Relaxed structures from a DFT study of interstitial H in amorphous In-Ga-Zn oxide (In:Ga:Zn = 2:3:1)

They can include metastable forms and reference structures, such as a clean host or a free molecule. Learned potentials proposed many of the starting structures, and made any amorphous part.

A periodic cell (Ga36HIn24O102Zn12, charge +1), relaxed in r2SCAN:
175
Lattice="12.9499 0 0 0 12.9499 0 0 0 12.9499" pbc="T T T"
O 7.894 6.37 0.139
O 0.144 6.913 0.125
In 11.596 3.184 0.183
Zn 9.962 10.415 0.437
Ga 0.341 12.854 0.356
O 0.261 1.872 0.571
O 6.302 8.795 0.606
O 4.985 0.763 0.697
Zn 9.542 5.599 0.762
O 6.753 11.39 0.954
In 6.525 5.171 1.243
O 1.525 11.568 1.244
O 3.086 5.494 1.385
O 10.089 2.04 1.486
In 12.133 8.357 1.516
O 9.492 12.002 1.528
O 2.63 2.45 1.579
Ga 8.329 2.512 1.603
In 3.018 0.19 1.657
O 5.469 3.38 1.695
In 1.062 5.682 1.72
O 12.418 4.311 1.834
O 1.868 8.25 1.788
O 12.124 12.578 1.811
O 10.419 6.851 1.892
Ga 7.777 12.485 1.952
In 3.94 7.752 2.069
Ga 6.624 9.834 2.124
O 8.268 4.286 2.2
O 10.189 9.534 2.228
Ga 10.873 0.771 2.549
O 7.414 1.195 2.53
In 0.754 2.479 2.644
O 5.618 6.496 2.554
Zn 5.49 1.349 2.653
In 3.696 3.955 2.759
O 4.942 9.557 2.852
O 7.725 8.456 3.019
O 4.437 12.528 3.022
O 0.053 6.84 3.115
Ga 9.524 8.04 3.083
In 0.551 11.589 3.137
O 12.873 9.523 3.211
O 1.642 0.558 3.334
Zn 11.432 5.696 3.251
Ga 9.602 11.03 3.264
O 7.64 11.2 3.394
O 12.005 1.889 3.569
O 1.632 4.203 3.615
Ga 1.328 8.154 3.629
Ga 4.221 10.931 3.836
Ga 6.71 7.147 3.874
O 4.4 2.187 4.04
O 3.085 7.644 4.041
O 10.203 12.682 3.96
Ga 8.493 4.267 4.09
O 9.258 2.487 4.404
O 2.384 10.769 4.367
O 8.121 6.113 4.462
O 10.661 7.55 4.498
O 4.458 4.796 4.593
O 10.28 4.889 4.564
Zn 2.849 1.243 4.732
H 2.251 9.912 4.816
O 9.995 10.114 4.8
In 11.19 3.015 5.071
O 7.065 3.486 5.082
In 11.874 9.256 5.159
O 12.587 11.555 5.204
Zn 6.957 11.711 5.232
Ga 5.25 3.291 5.28
O 5.811 7.694 5.356
O 5.073 11.111 5.429
Ga 1.381 4.393 5.483
O 0.904 8.657 5.503
In 3.992 6.543 5.583
Ga 11.015 12.597 5.619
Ga 8.081 2.003 5.737
Ga 9.6 6.546 5.674
O 6.974 0.573 5.878
O 2.288 2.914 6.022
O 12.543 4.334 6.041
O 1.972 6.016 6.121
O 2.435 0.325 6.336
O 11.333 1.321 6.286
O 8.736 8.113 6.444
In 1.314 11.613 6.475
Ga 9.424 9.968 6.555
O 7.586 10.36 6.586
Ga 6.879 8.461 6.667
Ga 1.137 7.474 6.901
O 5.215 2.754 7.041
O 10.06 11.789 6.979
Ga 4.365 10.781 7.076
O 11.19 9.446 7.247
Ga 1.982 1.798 7.433
O 8.855 2.499 7.371
O 9.951 5.945 7.39
O 2.655 10.325 7.372
Zn 5.847 0.86 7.481
O 12.373 7.065 7.472
O 4.446 5.969 7.583
Ga 12.104 5.202 7.685
O 5.435 9.329 7.655
In 10.873 1.934 8.206
Ga 4.969 4.232 8.175
O 6.991 7.296 8.186
O 5.189 12.072 8.16
Zn 6.714 10.798 8.311
O 0.362 1.834 8.386
O 2.16 7.82 8.385
O 0.461 11.765 8.359
Ga 8.783 6.962 8.489
In 11.434 11.227 8.511
O 0.748 4.948 8.663
O 11.301 3.888 8.778
O 2.975 1.161 8.885
Ga 7.771 2.732 8.874
Ga 11.588 8.079 8.879
O 3.371 3.886 9.017
In 5.07 7.743 9.022
O 7.092 1.011 9.053
O 6.536 4.1 9.147
In 2.556 5.846 9.091
O 9.717 8.479 9.218
O 11.12 0.255 9.319
In 2.072 9.775 9.434
O 12.649 9.451 9.613
O 8.042 10.991 9.607
Zn 0.284 3.408 9.737
In 1.082 0.284 9.791
Zn 4.304 12.755 9.911
O 9.076 2.957 10.135
O 8.66 5.947 10.059
O 4.002 9.174 10.094
Ga 3.268 2.516 10.222
O 4.542 6.09 10.227
O 11.643 6.658 10.205
O 2.57 11.761 10.268
Ga 7.481 12.658 10.312
Ga 9.193 9.8 10.411
In 10.34 4.78 10.469
O 10.688 10.928 10.62
In 6.693 5.663 10.657
O 4.767 1.636 10.808
O 1.417 2.189 10.84
O 6.506 7.879 10.988
O 1.863 6.232 11.109
O 5.901 12.081 11.055
Ga 10.776 12.889 11.087
Ga 0.039 6.09 11.349
O 8.863 0.187 11.404
O 12.405 4.322 11.434
Ga 12.491 10.214 11.375
O 1.37 9.69 11.621
O 12.65 12.244 11.614
O 10.891 1.651 11.829
Ga 9.067 2.082 11.753
In 4.899 9.116 11.939
O 3.283 3.487 12.041
O 8.88 9.322 12.147
In 3.649 5.602 12.158
Zn 2.426 11.293 12.211
O 5.713 4.771 12.29
O 9.868 4.212 12.492
Ga 7.598 8.061 12.493
O 2.216 0.417 12.639
In 5.352 2.592 12.574
Ga 1.964 2.287 12.681
Zn 1.801 8.173 12.736
O 7.597 2.41 12.836
Ga 5.444 12.12 12.822
O 3.74 7.644 12.87
O 11.718 9.692 12.936
O 4.153 10.828 12.9

A periodic cell (Ga36HIn24O102Zn12, charge +1), relaxed in HSE06:
175
Lattice="12.9499 0 0 0 12.9499 0 0 0 12.9499" pbc="T T T"
In 11.632 3.156 0.139
O 0.138 6.913 0.13
O 7.909 6.379 0.214
Zn 9.96 10.396 0.426
Ga 0.337 12.819 0.351
O 0.275 1.802 0.532
O 6.318 8.806 0.588
O 4.984 0.758 0.694
Zn 9.565 5.597 0.801
O 6.734 11.394 0.968
In 6.529 5.167 1.262
O 1.52 11.563 1.251
O 3.066 5.485 1.396
O 10.096 2.021 1.462
In 12.129 8.36 1.508
O 9.48 11.988 1.513
O 2.634 2.422 1.569
Ga 8.344 2.508 1.603
In 3.005 0.183 1.661
O 5.455 3.392 1.692
O 12.553 4.202 1.72
In 1.044 5.662 1.704
O 1.867 8.251 1.796
O 12.124 12.556 1.817
O 10.441 6.87 1.936
Ga 7.776 12.48 1.95
In 3.923 7.733 2.087
Ga 6.609 9.834 2.112
O 8.265 4.273 2.213
O 10.194 9.54 2.223
Ga 10.894 0.779 2.538
O 7.41 1.193 2.506
Zn 5.484 1.339 2.645
In 0.751 2.477 2.599
O 5.618 6.507 2.55
In 3.683 3.941 2.753
O 4.934 9.549 2.841
O 7.714 8.473 3.02
O 4.421 12.509 3.003
O 0.084 6.815 3.122
Ga 9.509 8.072 3.088
In 0.553 11.582 3.135
O 12.867 9.506 3.211
Ga 9.608 11.05 3.245
O 1.632 0.557 3.325
O 7.648 11.212 3.395
O 12.01 1.908 3.549
Zn 11.404 5.905 3.48
O 1.647 4.162 3.619
Ga 1.329 8.152 3.631
Ga 4.21 10.92 3.828
Ga 6.7 7.165 3.873
O 10.22 12.694 3.945
O 4.401 2.183 4.039
Ga 8.497 4.276 4.098
O 3.079 7.643 4.053
O 9.261 2.502 4.413
O 8.109 6.122 4.444
O 2.379 10.748 4.357
O 10.63 7.564 4.53
O 4.447 4.79 4.588
O 10.266 4.893 4.617
Zn 2.824 1.26 4.73
H 2.248 9.906 4.824
O 10.022 10.139 4.775
In 11.196 3.022 5.045
O 7.072 3.501 5.089
In 11.876 9.28 5.168
O 12.605 11.555 5.204
Zn 6.94 11.737 5.223
Ga 5.257 3.293 5.266
O 5.797 7.69 5.358
O 5.055 11.113 5.421
Ga 1.406 4.379 5.468
O 0.878 8.631 5.507
In 3.991 6.531 5.58
Ga 11.031 12.608 5.6
Ga 8.089 2.025 5.748
Ga 9.505 6.594 5.715
O 6.981 0.599 5.876
O 2.295 2.909 6.041
O 12.566 4.322 6.025
O 1.974 6.008 6.116
O 2.399 0.329 6.332
O 11.343 1.335 6.264
O 8.673 8.197 6.324
Ga 9.407 9.994 6.513
In 1.305 11.618 6.497
O 7.575 10.413 6.593
Ga 6.855 8.504 6.653
Ga 1.12 7.451 6.902
O 5.223 2.777 7.03
O 10.085 11.787 6.95
Ga 4.36 10.792 7.074
O 11.163 9.436 7.239
Ga 1.974 1.794 7.438
O 8.867 2.494 7.384
O 9.825 6.004 7.414
O 2.649 10.337 7.383
Zn 5.863 0.878 7.479
O 12.359 7.017 7.488
O 4.453 5.983 7.586
Ga 12.197 5.152 7.692
O 5.424 9.344 7.659
O 5.184 12.087 8.148
In 10.901 1.937 8.181
Ga 4.979 4.242 8.165
O 6.998 7.357 8.185
Zn 6.711 10.823 8.311
O 0.36 1.827 8.404
O 2.127 7.805 8.392
O 0.428 11.788 8.354
In 11.42 11.221 8.499
Ga 8.742 6.954 8.578
O 11.289 3.902 8.75
O 0.805 4.91 8.672
O 2.978 1.172 8.882
Ga 7.787 2.744 8.881
Ga 11.57 8.06 8.88
O 3.404 3.903 9.04
In 5.094 7.738 9.025
O 7.098 1.03 9.06
O 6.549 4.118 9.133
In 2.579 5.855 9.117
O 9.707 8.473 9.233
O 11.063 0.254 9.284
In 2.095 9.745 9.44
O 12.635 9.44 9.601
O 8.024 10.995 9.627
In 1.114 0.269 9.783
Zn 0.301 3.388 9.761
Zn 4.316 12.762 9.91
O 8.638 5.944 10.131
O 4.01 9.134 10.103
Ga 3.285 2.523 10.224
O 9.063 2.993 10.159
O 4.538 6.1 10.242
O 11.643 6.646 10.213
O 2.577 11.741 10.236
Ga 7.485 12.673 10.316
Ga 9.189 9.809 10.409
In 10.342 4.782 10.47
O 10.685 10.933 10.6
In 6.666 5.633 10.678
O 4.775 1.653 10.819
O 1.447 2.156 10.839
O 6.505 7.837 11.007
O 1.862 6.219 11.123
O 5.907 12.114 11.061
Ga 10.775 12.896 11.057
O 8.869 0.199 11.399
O 12.418 4.311 11.399
Ga 0.039 6.082 11.357
Ga 12.49 10.208 11.357
O 1.371 9.68 11.604
O 12.647 12.23 11.602
O 10.893 1.654 11.799
Ga 9.071 2.085 11.754
In 4.9 9.073 11.95
O 3.28 3.481 12.05
O 8.88 9.305 12.134
In 3.641 5.588 12.177
Zn 2.438 11.284 12.19
O 5.708 4.775 12.313
O 9.928 4.239 12.504
Ga 7.608 8.038 12.497
O 2.249 0.376 12.632
In 5.352 2.589 12.589
Ga 1.984 2.242 12.676
Zn 1.802 8.171 12.745
O 7.61 2.431 12.838
Ga 5.438 12.113 12.822
O 3.739 7.625 12.891
O 11.723 9.677 12.919
O 4.166 10.806 12.858

A periodic cell (Ga36HIn24O102Zn12, charge +1), relaxed in r2SCAN:
175
Lattice="12.9499 0 0 0 12.9499 0 0 0 12.9499" pbc="T T T"
In 11.607 3.237 0.22
O 7.955 6.428 0.224
O 0.103 6.976 0.197
Ga 0.333 12.888 0.298
Zn 9.893 10.52 0.385
O 0.263 1.921 0.565
O 6.324 8.808 0.602
O 4.988 0.743 0.721
Zn 9.639 5.725 0.792
O 6.731 11.397 0.951
O 1.48 11.541 1.148
In 6.567 5.174 1.244
In 12.088 8.514 1.433
O 10.091 2.074 1.465
O 3.094 5.518 1.452
O 9.456 12.08 1.512
In 3.005 0.166 1.603
O 2.65 2.452 1.568
Ga 8.333 2.534 1.604
O 5.459 3.389 1.684
O 12.102 12.578 1.733
O 12.458 4.443 1.876
In 1.093 5.866 1.88
O 1.773 8.135 1.889
Ga 7.73 12.512 1.946
O 10.542 6.954 1.952
In 3.942 7.685 2.111
Ga 6.619 9.829 2.133
O 8.266 4.288 2.231
O 10.142 9.599 2.159
Ga 10.863 0.766 2.491
O 7.407 1.222 2.537
Zn 5.492 1.438 2.612
O 5.646 6.478 2.565
In 0.795 2.485 2.663
In 3.682 3.938 2.791
O 4.915 9.557 2.796
O 7.733 8.448 3.045
In 0.532 11.606 3.075
Ga 9.555 8.15 3.151
O 12.796 9.476 3.189
Ga 9.575 11.066 3.242
O 4.273 12.561 3.162
O 1.609 0.54 3.251
Zn 11.448 5.711 3.288
O 7.612 11.21 3.375
O 11.991 1.906 3.498
O 1.655 4.144 3.701
O 0.237 6.686 3.656
Ga 1.587 8.708 3.776
Ga 4.066 10.838 3.806
Ga 6.726 7.126 3.894
O 10.219 12.681 3.928
O 4.402 2.164 4.044
Ga 8.466 4.239 4.12
O 3.139 7.699 4.087
O 2.238 10.549 4.084
O 9.246 2.468 4.418
H 0.738 6.333 4.417
O 8.09 6.068 4.531
O 10.659 7.507 4.527
Zn 3.1 0.804 4.563
O 4.463 4.788 4.613
O 10.267 4.875 4.574
O 9.911 9.998 4.707
In 11.192 3.011 5.021
O 7.036 3.438 5.091
O 12.55 11.505 5.121
In 11.839 9.213 5.16
Zn 6.868 11.69 5.2
Ga 5.209 3.261 5.311
O 5.809 7.671 5.367
O 4.978 11.074 5.383
Ga 1.418 4.29 5.592
In 3.973 6.532 5.601
Ga 11.056 12.605 5.574
Ga 9.583 6.504 5.694
O 0.875 8.805 5.654
Ga 8.069 1.973 5.751
O 6.965 0.535 5.891
O 1.87 6.06 5.99
O 12.547 4.279 6.071
O 2.351 0.183 6.185
O 11.374 1.321 6.231
O 2.447 2.957 6.182
In 1.346 11.327 6.31
O 8.729 8.083 6.477
Ga 9.395 9.964 6.5
O 7.557 10.337 6.533
Ga 6.873 8.418 6.68
Ga 1.127 7.486 6.931
O 10.051 11.781 6.883
O 5.245 2.73 7.07
Ga 4.382 10.746 7.07
O 11.137 9.441 7.22
Ga 1.982 1.645 7.322
O 8.874 2.478 7.379
O 9.955 5.913 7.41
O 2.702 10.269 7.427
Zn 5.856 0.852 7.501
O 12.361 7.057 7.496
O 4.4 5.948 7.595
Ga 12.098 5.189 7.692
O 5.457 9.309 7.67
In 10.946 1.944 8.144
O 5.205 12.049 8.143
Ga 4.955 4.212 8.174
O 6.978 7.254 8.209
O 0.46 11.754 8.194
O 0.379 1.807 8.331
Zn 6.738 10.791 8.275
O 2.17 7.779 8.409
In 11.44 11.238 8.424
Ga 8.784 6.949 8.497
O 0.767 4.943 8.643
O 2.984 1.096 8.818
O 11.323 3.876 8.816
Ga 7.792 2.742 8.879
Ga 11.59 8.065 8.908
In 5.057 7.741 9.038
O 7.091 1.028 9.069
O 3.402 3.891 9.087
O 6.536 4.104 9.136
In 2.553 5.829 9.166
O 9.729 8.456 9.231
O 11.122 0.263 9.263
In 2.076 9.736 9.444
O 12.672 9.454 9.572
O 8.063 11.001 9.563
In 1.062 0.24 9.696
Zn 0.314 3.4 9.718
Zn 4.286 12.702 9.888
O 8.667 5.952 10.08
O 4.004 9.169 10.127
Ga 3.251 2.45 10.176
O 9.037 3.003 10.192
O 4.517 6.113 10.264
O 11.653 6.669 10.255
O 2.533 11.735 10.255
Ga 7.487 12.649 10.29
Ga 9.213 9.815 10.375
In 10.344 4.779 10.502
O 10.705 10.946 10.536
In 6.686 5.658 10.632
O 4.719 1.579 10.836
O 1.429 2.167 10.8
O 6.501 7.856 11.008
O 5.909 12.06 11.032
Ga 10.795 12.921 11.035
O 1.846 6.264 11.185
Ga 12.484 10.253 11.312
O 8.878 0.166 11.384
Ga 0.025 6.098 11.425
O 12.438 4.323 11.455
O 12.658 12.281 11.541
O 1.339 9.665 11.625
O 10.889 1.671 11.828
Ga 9.058 2.047 11.759
O 3.287 3.502 12.043
In 4.899 9.108 11.972
O 8.864 9.369 12.112
In 3.648 5.603 12.205
Zn 2.395 11.281 12.196
O 5.734 4.791 12.299
O 9.918 4.312 12.55
Ga 7.618 8.074 12.485
O 2.2 0.446 12.618
In 5.323 2.6 12.569
Ga 1.958 2.319 12.665
O 7.594 2.405 12.84
Zn 1.79 8.178 12.765
Ga 5.444 12.12 12.793
O 3.716 7.663 12.925
O 11.659 9.811 12.867
O 4.135 10.849 12.885

A periodic cell (Ga36HIn24O102Zn12, charge +1), relaxed in HSE06:
175
Lattice="12.9499 0 0 0 12.9499 0 0 0 12.9499" pbc="T T T"
In 11.611 3.236 0.211
O 7.937 6.433 0.241
O 0.108 6.985 0.202
Ga 0.328 12.887 0.303
Zn 9.89 10.493 0.379
O 0.263 1.922 0.558
O 6.333 8.829 0.583
O 4.968 0.738 0.719
Zn 9.636 5.753 0.768
O 6.709 11.405 0.976
O 1.478 11.55 1.156
In 6.561 5.166 1.25
In 12.081 8.519 1.435
O 10.093 2.068 1.462
O 3.079 5.507 1.457
O 9.45 12.056 1.506
In 2.988 0.174 1.611
O 2.642 2.443 1.571
Ga 8.337 2.527 1.598
O 5.439 3.393 1.675
O 12.113 12.588 1.749
O 12.475 4.441 1.851
In 1.088 5.869 1.863
O 10.55 6.961 1.948
O 1.79 8.128 1.901
Ga 7.737 12.502 1.954
In 3.936 7.671 2.127
Ga 6.612 9.826 2.13
O 8.242 4.27 2.236
O 10.149 9.592 2.159
Ga 10.882 0.784 2.5
O 7.402 1.215 2.514
Zn 5.487 1.443 2.599
O 5.654 6.488 2.555
In 0.79 2.488 2.651
In 3.669 3.929 2.79
O 4.91 9.554 2.792
O 7.735 8.452 3.038
Ga 9.556 8.149 3.147
In 0.542 11.602 3.079
O 1.595 0.546 3.249
O 12.802 9.472 3.182
Ga 9.586 11.071 3.231
O 4.245 12.556 3.16
Zn 11.445 5.712 3.282
O 7.623 11.211 3.38
O 11.99 1.94 3.494
O 0.238 6.662 3.637
O 1.657 4.116 3.704
Ga 1.594 8.708 3.78
Ga 4.06 10.833 3.804
Ga 6.731 7.13 3.89
O 10.238 12.683 3.918
O 4.407 2.167 4.042
Ga 8.472 4.241 4.118
O 3.145 7.695 4.098
O 2.237 10.54 4.079
O 9.248 2.478 4.436
H 0.74 6.323 4.396
O 8.097 6.071 4.51
O 10.651 7.518 4.526
Zn 3.088 0.813 4.559
O 4.456 4.784 4.605
O 10.272 4.874 4.568
O 9.941 10.022 4.699
In 11.189 3.018 5.024
O 7.043 3.449 5.094
O 12.57 11.512 5.125
In 11.843 9.216 5.155
Zn 6.864 11.698 5.204
Ga 5.218 3.267 5.302
O 5.814 7.656 5.367
O 4.967 11.073 5.383
Ga 1.424 4.283 5.583
In 3.977 6.52 5.599
O 0.858 8.771 5.64
Ga 11.063 12.605 5.567
Ga 9.562 6.526 5.694
Ga 8.072 1.99 5.764
O 6.975 0.548 5.894
O 1.874 6.05 5.992
O 12.557 4.262 6.078
O 2.337 0.199 6.189
O 11.368 1.327 6.225
O 2.444 2.963 6.198
In 1.334 11.363 6.342
O 8.711 8.117 6.42
Ga 9.397 9.966 6.479
O 7.559 10.353 6.538
Ga 6.871 8.433 6.668
Ga 1.115 7.469 6.927
O 10.066 11.777 6.874
O 5.253 2.75 7.063
Ga 4.375 10.743 7.071
O 11.137 9.444 7.213
Ga 1.978 1.656 7.331
O 8.877 2.475 7.393
O 9.896 5.934 7.404
O 2.688 10.29 7.435
Zn 5.869 0.859 7.501
O 12.357 7.029 7.516
O 4.41 5.957 7.593
Ga 12.149 5.162 7.705
O 5.449 9.309 7.667
In 10.957 1.943 8.135
O 5.201 12.051 8.137
Ga 4.96 4.221 8.173
O 6.99 7.29 8.206
O 0.435 11.774 8.204
O 0.379 1.8 8.347
Zn 6.736 10.796 8.272
O 2.147 7.77 8.409
In 11.429 11.238 8.42
Ga 8.773 6.937 8.524
O 0.794 4.926 8.663
O 2.983 1.106 8.821
O 11.317 3.878 8.808
Ga 7.798 2.749 8.888
Ga 11.593 8.052 8.919
In 5.08 7.735 9.041
O 7.094 1.037 9.078
O 3.421 3.905 9.101
O 6.541 4.114 9.134
O 11.087 0.266 9.247
In 2.563 5.837 9.176
O 9.733 8.445 9.231
In 2.089 9.717 9.452
O 12.677 9.442 9.576
O 8.045 10.993 9.582
In 1.088 0.237 9.692
Zn 0.315 3.39 9.741
Zn 4.294 12.707 9.892
O 8.654 5.945 10.102
O 4.006 9.136 10.129
Ga 3.256 2.46 10.178
O 9.028 3.021 10.207
O 2.533 11.726 10.243
O 4.518 6.117 10.267
O 11.654 6.658 10.269
Ga 7.492 12.653 10.293
Ga 9.218 9.814 10.365
In 10.344 4.781 10.498
O 10.709 10.945 10.518
In 6.676 5.641 10.647
O 4.716 1.597 10.847
O 1.447 2.152 10.803
O 6.49 7.833 11.015
O 5.916 12.093 11.045
Ga 10.802 12.931 11.021
O 1.849 6.25 11.192
Ga 12.486 10.251 11.307
O 8.888 0.17 11.373
Ga 0.03 6.092 11.433
O 12.447 4.319 11.454
O 12.648 12.278 11.547
O 1.342 9.665 11.623
O 10.885 1.676 11.826
Ga 9.058 2.042 11.754
In 4.888 9.08 11.976
O 3.282 3.503 12.056
O 8.867 9.349 12.094
In 3.645 5.596 12.208
Zn 2.395 11.284 12.194
O 5.729 4.789 12.309
O 9.95 4.335 12.546
Ga 7.612 8.068 12.478
O 2.192 0.438 12.629
In 5.314 2.599 12.577
Ga 1.962 2.308 12.665
O 7.601 2.409 12.837
Zn 1.795 8.183 12.779
O 4.142 10.834 12.85
Ga 5.438 12.114 12.799
O 3.72 7.645 12.941
O 11.663 9.794 12.857

A periodic cell (Ga36HIn24O102Zn12, charge -1), relaxed in r2SCAN:
175
Lattice="12.9499 0 0 0 12.9499 0 0 0 12.9499" pbc="T T T"
O 11.74 9.666 0.085
In 11.593 3.197 0.241
O 0.238 6.958 0.194
O 7.964 6.451 0.304
Ga 0.362 12.904 0.374
Zn 9.982 10.389 0.502
O 0.277 1.91 0.59
O 6.242 8.806 0.577
O 4.992 0.789 0.667
Zn 9.556 5.552 0.814
O 6.748 11.402 0.96
In 6.511 5.211 1.115
O 1.554 11.637 1.24
O 3.102 5.563 1.387
O 10.059 2.035 1.497
O 2.635 2.547 1.573
Ga 8.292 2.518 1.591
O 5.465 3.434 1.58
In 12.239 8.377 1.643
O 9.508 12.006 1.56
In 3.034 0.279 1.659
O 12.464 4.354 1.848
O 12.141 12.608 1.822
In 1.121 5.788 1.918
O 10.44 6.837 1.893
O 1.917 8.444 1.856
Ga 7.785 12.475 1.968
In 3.95 7.745 2.064
Ga 6.59 9.825 2.093
O 8.232 4.281 2.188
O 10.214 9.542 2.301
O 7.398 1.191 2.521
O 5.63 6.484 2.519
Ga 10.864 0.769 2.56
Zn 5.485 1.378 2.67
In 0.769 2.553 2.666
In 3.738 4.021 2.754
O 4.929 9.578 2.849
Ga 9.505 8.005 3.024
O 7.72 8.449 2.973
O 4.412 12.564 3.05
O 0.025 6.974 3.17
In 0.597 11.686 3.172
O 1.667 0.653 3.322
Zn 11.481 5.738 3.268
O 12.876 9.633 3.279
Ga 9.61 11.025 3.316
O 7.658 11.173 3.384
O 12.002 1.914 3.545
O 1.626 4.269 3.654
Ga 6.707 7.143 3.843
Ga 1.627 8.73 3.769
Ga 4.12 10.926 3.825
O 4.437 2.277 4.041
O 3.095 7.613 4.048
O 10.223 12.682 3.99
Ga 8.478 4.261 4.07
O 2.31 10.608 4.194
O 9.257 2.496 4.384
O 10.279 4.894 4.524
O 8.102 6.098 4.475
O 10.589 7.58 4.509
O 4.363 4.885 4.573
Zn 2.946 1.22 4.738
O 10.005 10.161 4.885
In 11.183 3.017 5.056
O 7.059 3.456 5.067
In 11.857 9.223 5.151
Zn 6.987 11.602 5.213
O 12.609 11.572 5.229
O 5.901 7.752 5.34
Ga 5.238 3.458 5.354
O 5.066 11.129 5.392
Ga 1.399 4.384 5.532
Ga 8.089 1.98 5.712
Ga 9.597 6.504 5.655
In 4.011 6.663 5.725
O 0.883 8.762 5.662
Ga 11.051 12.57 5.653
O 7.132 0.457 5.85
O 2.231 2.83 6.002
O 12.527 4.33 6.02
O 2.367 0.175 6.244
O 11.299 1.327 6.277
O 1.994 5.951 6.315
In 1.451 11.277 6.309
O 8.772 8.044 6.607
Ga 9.464 9.976 6.64
O 7.646 10.337 6.622
Ga 6.902 8.364 6.761
Ga 1.09 7.456 6.94
O 5.168 2.434 6.95
O 5.321 5.124 6.966
Ga 4.482 10.768 7.069
O 10.139 11.8 7.074
Ga 1.906 1.632 7.344
H 6.085 5.675 7.27
O 9.99 5.829 7.34
O 11.2 9.414 7.285
Zn 5.98 0.714 7.412
O 8.859 2.472 7.363
O 2.82 10.191 7.41
O 12.326 7.025 7.517
Ga 12.004 5.159 7.655
O 5.591 9.36 7.726
O 6.949 6.968 8.133
In 10.868 1.861 8.219
Ga 5.025 3.77 8.213
O 5.243 12.042 8.193
O 0.32 1.756 8.345
O 0.62 11.572 8.321
Ga 8.809 6.904 8.427
Zn 6.796 10.762 8.384
In 4.257 7.866 8.469
In 11.541 11.169 8.543
O 0.66 4.839 8.623
O 1.915 7.819 8.558
O 2.913 1.139 8.84
O 11.27 3.829 8.803
Ga 7.835 2.653 8.911
Ga 11.588 8.035 8.95
O 7.179 0.926 9.04
O 3.372 3.867 8.954
In 2.386 5.748 9.144
O 6.526 3.911 9.25
O 9.711 8.427 9.265
O 11.295 0.212 9.382
In 1.945 9.924 9.455
O 12.58 9.448 9.694
O 8.101 10.972 9.68
In 1.023 0.262 9.76
Zn 0.185 3.366 9.752
Zn 4.304 12.77 9.888
O 8.634 5.878 9.991
O 4.391 6.237 9.983
O 3.881 9.244 10
O 9.17 2.853 10.133
Ga 3.182 2.494 10.182
In 6.519 5.899 10.256
O 11.638 6.645 10.293
O 2.553 11.845 10.328
Ga 7.522 12.634 10.359
In 10.305 4.761 10.496
Ga 9.225 9.752 10.475
O 4.743 1.675 10.713
O 10.694 10.918 10.704
O 1.366 2.2 10.827
O 6.572 7.926 10.997
O 1.808 6.059 11.137
O 5.911 12.126 11.062
Ga 10.805 12.869 11.136
O 8.902 0.178 11.443
O 12.344 4.318 11.481
Ga 0.006 6.081 11.482
Ga 12.461 10.219 11.469
O 1.343 9.749 11.659
O 12.66 12.243 11.666
Ga 9.107 2.076 11.8
In 4.898 9.07 11.776
O 10.928 1.628 11.885
O 3.283 3.504 11.987
O 5.706 4.91 12.114
In 3.653 5.646 12.109
O 8.901 9.308 12.216
Zn 2.435 11.331 12.258
In 5.353 2.638 12.483
O 9.829 4.163 12.52
Ga 7.586 8.056 12.531
O 2.239 0.494 12.646
Ga 1.959 2.35 12.683
O 7.584 2.398 12.813
O 3.704 7.677 12.82
Zn 1.808 8.292 12.829
O 4.181 10.786 12.813
Ga 5.431 12.112 12.825
